Relaxed surfaces of Ca2Pd2Sb (C2/c)

Miller indices refer to the conventional cell with roughly a = 10.1 Å, b = 5.7 Å, c = 8.3 Å, beta = 105.2°. A slab's termination, or an adsorbate's site, needn't be the most stable one. Unless it was free, the lattice is the bulk crystal's, which may come from another functional.

A (11-1) slab (8 Ca, 8 Pd and 4 Sb atoms), relaxed in r2SCAN:
20
Lattice="5.724 0 0 1.214 8.9105 0 0 0 23.1844" pbc="T T F"
Sb 3.411 5.712 7.625
Ca 3.369 2.448 7.925
Ca 6.293 7.089 8.515
Pd 3.537 8.24 8.457
Pd 1.917 4.4 9.437
Pd 4.942 4.362 9.443
Ca 0.657 1.583 10.05
Pd 3.592 0.708 10.353
Ca 3.523 6.596 10.868
Sb 3.454 3.211 11.361
Sb 6.409 7.879 11.824
Ca 0.616 4.493 12.316
Pd 5.057 1.471 12.831
Ca 2.269 0.596 13.134
Pd 2.222 6.689 13.747
Pd 4.922 6.728 13.741
Pd 0.603 2.85 14.727
Ca 3.57 4.001 14.669
Ca 6.494 8.642 15.26
Sb 6.452 5.378 15.56

A (11-1) slab with H added as an adsorbate (8 Ca, 1 H, 8 Pd and 4 Sb atoms), relaxed in r2SCAN with the first 12 atoms held:
21
Lattice="5.724 0 0 1.214 8.9105 0 0 0 23.1844" pbc="T T F"
Sb 3.411 5.712 6.375
Ca 3.369 2.448 6.675
Pd 3.537 8.24 7.207
Ca 6.293 7.089 7.265
Pd 1.917 4.4 8.187
Pd 4.942 4.362 8.193
Ca 0.657 1.583 8.8
Pd 3.592 0.708 9.103
Ca 3.523 6.596 9.618
Sb 3.454 3.211 10.111
Sb 6.409 7.879 10.574
Ca 0.616 4.493 11.066
Pd 5.035 1.5 11.551
Ca 2.282 0.545 11.875
Pd 2.211 6.598 12.472
Pd 4.905 6.68 12.458
Ca 3.576 3.927 13.415
Pd 0.777 2.668 13.632
H 1.458 1.145 13.967
Ca 6.579 8.558 13.953
Sb 6.409 5.238 14.243

A (11-1) slab with H added as an adsorbate (8 Ca, 1 H, 8 Pd and 4 Sb atoms), relaxed in r2SCAN with the first 12 atoms held:
21
Lattice="5.724 0 0 1.214 8.9105 0 0 0 23.1844" pbc="T T F"
Sb 3.411 5.712 6.375
Ca 3.369 2.448 6.675
Pd 3.537 8.24 7.207
Ca 6.293 7.089 7.265
Pd 1.917 4.4 8.187
Pd 4.942 4.362 8.193
Ca 0.657 1.583 8.8
Pd 3.592 0.708 9.103
Ca 3.523 6.596 9.618
Sb 3.454 3.211 10.111
Sb 6.409 7.879 10.574
Ca 0.616 4.493 11.066
Pd 4.996 1.413 11.621
Ca 2.237 0.57 11.917
Pd 2.214 6.686 12.507
Pd 4.916 6.717 12.479
H 4.781 1.823 13.358
Ca 3.534 4.071 13.408
Pd 0.507 2.82 13.571
Ca 6.461 8.493 14.078
Sb 6.436 5.325 14.323
